Relaxed structures: Fm-3m Rb2Te(111) on P63/mmc MoSe2(0001)

1 cell of Rb2Te(111) on 3 of MoSe2(0001), with [1-10] along [1-100]; the film is strained by −4.5% and −4.5% in the plane and +4.7% along its normal. The learned potential PET-MAD placed the film on the substrate, for up to three pairs of terminations. DFT then relaxed up to 6 Å on each side of the interface, with the rest of the substrate held and the rest of the film rigid, and the same atoms of each slab alone.

The interface (12 Mo, 8 Rb, 24 Se and 4 Te atoms), relaxed in r2SCAN+rVV10:
48
Lattice="0 5.733 0 -4.9649 -2.8665 0 0 0 57.6" pbc="T T F"
Se -4.96 0.955 6.706
Se -1.65 0.955 6.706
Se -3.305 3.822 6.706
Mo -4.962 -0.956 8.361
Mo -3.307 1.91 8.361
Mo -1.652 4.777 8.361
Se -4.963 0.954 10.01
Se -1.653 0.954 10.01
Se -3.308 3.821 10.01
Se -1.655 -0.956 13.295
Se -3.31 1.911 13.295
Se 0 1.911 13.295
Mo -3.31 -1.911 14.954
Mo -1.655 0.955 14.954
Mo 0 3.822 14.954
Se -1.655 -0.956 16.613
Se -3.31 1.911 16.613
Se 0 1.911 16.613
Se -3.31 -1.911 19.858
Se -1.655 0.955 19.858
Se 0 3.822 19.858
Mo -1.655 -0.956 21.517
Mo -3.31 1.911 21.517
Mo 0 1.911 21.517
Se -3.31 -1.911 23.176
Se -1.655 0.955 23.176
Se 0 3.822 23.176
Se -4.959 -0.948 26.417
Se -1.649 -0.946 26.417
Se -3.306 1.919 26.417
Mo -3.303 -1.903 28.074
Mo -4.961 0.963 28.074
Mo -1.649 0.966 28.074
Se -4.955 -0.951 29.731
Se -1.649 -0.941 29.731
Se -3.31 1.917 29.731
Rb -1.648 2.88 32.795
Te -4.957 -2.853 34.136
Rb -3.302 0.013 35.507
Rb -4.947 -2.856 37.875
Te -3.296 0.011 39.237
Rb -1.641 2.875 40.606
Rb -3.292 0.011 43.008
Te -1.641 2.877 44.37
Rb -4.951 -2.858 45.739
Rb -1.631 2.881 48.084
Te -4.944 -2.849 49.486
Rb -3.289 0.011 50.842

The strained slab of Fm-3m Rb2Te(111) alone (8 Rb and 4 Te atoms), relaxed in r2SCAN+rVV10:
12
Lattice="0 5.733 0 -4.9649 -2.8665 0 0 0 32" pbc="T T F"
Rb -1.633 2.88 6.966
Te -4.941 2.875 8.328
Rb -3.285 0.006 9.73
Rb -4.938 2.872 12.067
Te -3.287 0.005 13.429
Rb -1.631 2.87 14.798
Rb -3.283 0.005 17.2
Te -1.632 2.872 18.562
Rb -4.941 2.87 19.931
Rb -1.621 2.875 22.276
Te -4.934 2.879 23.678
Rb -3.279 0.006 25.034
